Relaxed crystal structures

Sr2Pb(PO4)2 (R-3m), relaxed in r2SCAN+rVV10:
{"group": "R-3m", "cell": {"a": 5.391, "c": 19.782}, "sites": [["Pb", "3a", 0, 0, 0], ["Sr", "6c", 0, 0, 0.207], ["P", "6c", 0, 0, 0.4073], ["O", "6c", 0, 0, 0.33], ["O", "18h", 0.1775, 0.355, 0.1011]]}

Ba2Sr(PO4)2 (R-3m), relaxed in r2SCAN+rVV10:
{"group": "R-3m", "cell": {"a": 5.515, "c": 20.669}, "sites": [["Sr", "3a", 0, 0, 0], ["Ba", "6c", 0, 0, 0.2066], ["P", "6c", 0, 0, 0.4036], ["O", "6c", 0, 0, 0.3297], ["O", "18h", 0.1805, 0.361, 0.0957]]}

SrYb2(PO4)2 (R-3m), relaxed in r2SCAN+rVV10:
{"group": "R-3m", "cell": {"a": 5.262, "c": 19.107}, "sites": [["Sr", "3a", 0, 0, 0], ["Yb", "6c", 0, 0, 0.2039], ["P", "6c", 0, 0, 0.4078], ["O", "6c", 0, 0, 0.3275], ["O", "18h", 0.1743, 0.3486, 0.1023]]}

SrLuO(PO4) (C2/c), relaxed in r2SCAN+rVV10:
{"group": "C2/c", "cell": {"a": 6.91, "b": 9.309, "c": 7.44, "beta": 112.75}, "sites": [["Sr", "4e", 0, 0.1638, 0.25], ["Lu", "4b", 0, 0.5, 0], ["P", "4e", 0, 0.1821, 0.75], ["O", "4e", 0, 0.4069, 0.25], ["O", "8f", 0.1612, 0.0827, 0.9023], ["O", "8f", 0.397, 0.2212, 0.3581]]}

Sr2Pb(PO4)2 (R3m), relaxed in r2SCAN+rVV10:
{"group": "R3m", "cell": {"a": 5.395, "c": 19.933}, "sites": [["Sr", "3a", 0, 0, 0], ["Sr", "3a", 0, 0, 0.2065], ["Pb", "3a", 0, 0, 0.791], ["P", "3a", 0, 0, 0.4064], ["P", "3a", 0, 0, 0.5956], ["O", "3a", 0, 0, 0.3297], ["O", "3a", 0, 0, 0.6729], ["O", "9b", 0.1774, 0.3548, 0.0997], ["O", "9b", 0.8224, 0.6448, 0.9033]]}

Sr3TaO4(PO4) (R3m), relaxed in r2SCAN+rVV10:
{"group": "R3m", "cell": {"a": 5.645, "c": 19.971}, "sites": [["Sr", "3a", 0, 0, 0], ["Sr", "3a", 0, 0, 0.1984], ["Sr", "3a", 0, 0, 0.7969], ["P", "3a", 0, 0, 0.4029], ["Ta", "3a", 0, 0, 0.5915], ["O", "3a", 0, 0, 0.3252], ["O", "3a", 0, 0, 0.6821], ["O", "9b", 0.1832, 0.3664, 0.0959], ["O", "9b", 0.8437, 0.6874, 0.8947]]}

Ba2Sr(PO4)2 (R3m), relaxed in r2SCAN+rVV10:
{"group": "R3m", "cell": {"a": 5.509, "c": 20.599}, "sites": [["Ba", "3a", 0, 0, 0], ["Ba", "3a", 0, 0, 0.2074], ["Sr", "3a", 0, 0, 0.79], ["P", "3a", 0, 0, 0.4092], ["P", "3a", 0, 0, 0.5917], ["O", "3a", 0, 0, 0.3348], ["O", "3a", 0, 0, 0.6667], ["O", "9b", 0.1809, 0.3618, 0.1016], ["O", "9b", 0.8192, 0.6384, 0.8991]]}

BaSr2(PO4)2 (R-3m), relaxed in r2SCAN+rVV10:
{"group": "R-3m", "cell": {"a": 5.419, "c": 20.166}, "sites": [["Ba", "3a", 0, 0, 0], ["Sr", "6c", 0, 0, 0.2077], ["P", "6c", 0, 0, 0.4102], ["O", "6c", 0, 0, 0.3338], ["O", "18h", 0.1786, 0.3572, 0.1034]]}

SrPb2(PF6)F5 (P1), relaxed in r2SCAN+rVV10:
{"group": "P1", "cell": {"a": 4.372, "b": 5.828, "c": 9.957, "alpha": 111.12, "beta": 86.06, "gamma": 89.14}, "sites": [["Sr", "1a", 0.5, 0.5, 0], ["Pb", "1a", -0.0249, 0.1516, 0.2029], ["Pb", "1a", -0.0333, 0.8782, 0.7902], ["P", "1a", 0.494, 0.7798, 0.4072], ["F", "1a", 0.0053, 0.2776, 0.0027], ["F", "1a", -0.0051, 0.7688, 0.0209], ["F", "1a", 0.5695, 0.1316, 0.799], ["F", "1a", 0.5547, 0.6624, 0.8149], ["F", "1a", 0.4887, 0.1404, 0.1106], ["F", "1a", 0.6738, 0.0242, 0.4233], ["F", "1a", 0.2367, 0.9359, 0.5264], ["F", "1a", 0.692, 0.7221, 0.5205], ["F", "1a", 0.3151, 0.5298, 0.3837], ["F", "1a", 0.7487, 0.6218, 0.2738], ["F", "1a", 0.3036, 0.8195, 0.2784]]}

SrPb2(PF6)F5 (P1), relaxed in LDA:
{"group": "P1", "cell": {"a": 4.298, "b": 5.764, "c": 9.703, "alpha": 108.24, "beta": 87.75, "gamma": 89.01}, "sites": [["Sr", "1a", 0.5, 0.5, 0], ["Pb", "1a", -0.0092, 0.1384, 0.2049], ["Pb", "1a", -0.0398, 0.9014, 0.7967], ["P", "1a", 0.5009, 0.7497, 0.4056], ["F", "1a", 0.005, 0.2839, 0.0041], ["F", "1a", -0.0063, 0.7706, 0.0218], ["F", "1a", 0.549, 0.1502, 0.8013], ["F", "1a", 0.5359, 0.6863, 0.8206], ["F", "1a", 0.4973, 0.144, 0.1136], ["F", "1a", 0.6786, -0.0052, 0.4128], ["F", "1a", 0.2413, 0.904, 0.5185], ["F", "1a", 0.7049, 0.7035, 0.5277], ["F", "1a", 0.3235, 0.5009, 0.3905], ["F", "1a", 0.7576, 0.5955, 0.2787], ["F", "1a", 0.3042, 0.7818, 0.2691]]}

SrPb2(PF6)F5 (P1), relaxed in LDA:
{"group": "P1", "cell": {"a": 4.305, "b": 5.749, "c": 9.357, "alpha": 102.6, "beta": 92.09, "gamma": 89.45}, "sites": [["Sr", "1a", 0.5, 0.5, 0], ["Pb", "1a", 0.0094, 0.1027, 0.2068], ["Pb", "1a", 1.0396, 0.9399, 0.794], ["P", "1a", 0.5542, 0.6809, 0.41], ["F", "1a", -0.0016, 0.2872, 0.0068], ["F", "1a", -0.008, 0.7696, 0.0189], ["F", "1a", 0.4556, 0.1813, 0.8007], ["F", "1a", 0.458, 0.7138, 0.8179], ["F", "1a", 0.5011, 0.1256, 0.1156], ["F", "1a", 0.732, 0.9287, 0.4203], ["F", "1a", 0.305, 0.8157, 0.5191], ["F", "1a", 0.7695, 0.619, 0.537], ["F", "1a", 0.3749, 0.433, 0.3924], ["F", "1a", 0.7973, 0.5513, 0.286], ["F", "1a", 0.3438, 0.7348, 0.2689]]}

SrPb2(PF6)F5 (P1), relaxed in LDA:
{"group": "P1", "cell": {"a": 4.348, "b": 5.59, "c": 8.805, "alpha": 89.39, "beta": 102.34, "gamma": 89.13}, "sites": [["Sr", "1a", 0.5, 0.5, 0], ["Pb", "1a", 1.1154, 0.0233, 0.2269], ["Pb", "1a", -0.1514, 0.0173, 0.779], ["P", "1a", 0.6697, 0.5432, 0.4517], ["F", "1a", 0.0096, 0.2729, 0.0047], ["F", "1a", 0.0037, 0.7593, 0.026], ["F", "1a", 0.4466, 0.2722, 0.7828], ["F", "1a", 0.4327, 0.811, 0.8231], ["F", "1a", 0.5755, 0.0972, 0.1401], ["F", "1a", 0.8104, 0.8067, 0.4316], ["F", "1a", 0.41, 0.665, 0.5271], ["F", "1a", 0.9027, 0.504, 0.6151], ["F", "1a", 0.526, 0.2822, 0.4618], ["F", "1a", 0.9217, 0.4314, 0.36], ["F", "1a", 0.4324, 0.5841, 0.2768]]}

SrPb2(PF6)F5 (P1), relaxed in LDA:
{"group": "P1", "cell": {"a": 4.314, "b": 5.466, "c": 9.288, "alpha": 88.98, "beta": 102.92, "gamma": 90.43}, "sites": [["Pb", "1a", 0.5, 0.5, 0], ["Sr", "1a", 0.1102, 0.0189, 0.2255], ["Pb", "1a", 0.8863, 0.0071, 0.7948], ["P", "1a", 0.7338, 0.5212, 0.4387], ["F", "1a", 0.0006, 0.2696, -0.0019], ["F", "1a", -0.0003, 0.7672, 0.0098], ["F", "1a", 0.4203, 0.2473, 0.8092], ["F", "1a", 0.4041, 0.7733, 0.8091], ["F", "1a", 0.5696, 0.0565, 0.143], ["F", "1a", 0.938, 0.7733, 0.4374], ["F", "1a", 0.5692, 0.6289, 0.5588], ["F", "1a", 1.0052, 0.3981, 0.5595], ["F", "1a", 0.5236, 0.2716, 0.4263], ["F", "1a", 0.8994, 0.4217, 0.3086], ["F", "1a", 0.4558, 0.6412, 0.3075]]}

SrPb2(PF6)F5 (P1), relaxed in r2SCAN+rVV10:
{"group": "P1", "cell": {"a": 4.404, "b": 5.416, "c": 9.354, "alpha": 89, "beta": 105.24, "gamma": 89.72}, "sites": [["Pb", "1a", 0.5, 0.5, 0], ["Sr", "1a", 0.1434, 0.004, 0.2276], ["Pb", "1a", 0.8496, 0.005, 0.7863], ["P", "1a", 0.8838, 0.4969, 0.4462], ["F", "1a", 0.0007, 0.2611, -0.0028], ["F", "1a", 0.0054, 0.76, 0.0005], ["F", "1a", 0.4068, 0.23, 0.8145], ["F", "1a", 0.4138, 0.7465, 0.7967], ["F", "1a", 0.5937, 0.0136, 0.1408], ["F", "1a", 1.0781, 0.7528, 0.4722], ["F", "1a", 0.7957, 0.5208, 0.5992], ["F", "1a", 0.188, 0.3352, 0.5188], ["F", "1a", 0.6807, 0.2447, 0.4072], ["F", "1a", 0.9745, 0.4754, 0.2844], ["F", "1a", 0.5727, 0.6542, 0.3598]]}

SrPb2(PF6)F5 (P1), relaxed in r2SCAN:
{"group": "P1", "cell": {"a": 4.437, "b": 5.6, "c": 9.614, "alpha": 89.17, "beta": 102.63, "gamma": 90.04}, "sites": [["Pb", "1a", 0.5, 0.5, 0], ["Sr", "1a", 0.1101, 0.0264, 0.2225], ["Pb", "1a", 0.8619, 0.0071, 0.8012], ["P", "1a", 0.731, 0.5328, 0.4333], ["F", "1a", 0.0004, 0.2743, -0.0022], ["F", "1a", -0.0021, 0.7743, 0.0111], ["F", "1a", 0.4353, 0.2532, 0.8139], ["F", "1a", 0.4252, 0.7739, 0.8163], ["F", "1a", 0.5718, 0.0666, 0.1451], ["F", "1a", -0.0723, 0.7795, 0.4296], ["F", "1a", 0.5665, 0.6429, 0.5481], ["F", "1a", -0.0046, 0.417, 0.552], ["F", "1a", 0.5287, 0.2889, 0.4236], ["F", "1a", 0.8961, 0.4306, 0.3086], ["F", "1a", 0.4599, 0.6473, 0.3048]]}
